Relaxed crystal structures

Y2Ru3Ga9 (Cmcm), relaxed in r2SCAN:
{"group": "Cmcm", "cell": {"a": 12.752, "b": 7.514, "c": 9.681}, "sites": [["Y", "8g", 0.1614, 0.1635, 0.25], ["Ru", "4a", 0, 0, 0], ["Ru", "8e", 0.3231, 0, 0], ["Ga", "4c", 0, 0.8657, 0.25], ["Ga", "8f", 0, 0.3397, 0.0619], ["Ga", "8g", 0.1069, 0.5537, 0.25], ["Ga", "16h", 0.1632, 0.1749, 0.5755]]}

Y3Ga11 (Immm), relaxed in r2SCAN:
{"group": "Immm", "cell": {"a": 4.257, "b": 9.79, "c": 12.709}, "sites": [["Y", "2a", 0, 0, 0], ["Y", "4i", 0, 0, 0.3228], ["Ga", "2d", 0.5, 0, 0.5], ["Ga", "4h", 0, 0.2168, 0.5], ["Ga", "8l", 0, 0.2706, 0.1445], ["Ga", "8l", 0, 0.3737, 0.3352]]}

YGa4 (Imma), relaxed in r2SCAN:
{"group": "Imma", "cell": {"a": 4.436, "b": 6.276, "c": 13.423}, "sites": [["Y", "4e", 0, 0.25, 0.3851], ["Ga", "4a", 0, 0, 0], ["Ga", "4e", 0, 0.25, 0.6074], ["Ga", "8h", 0, 0.0421, 0.8017]]}
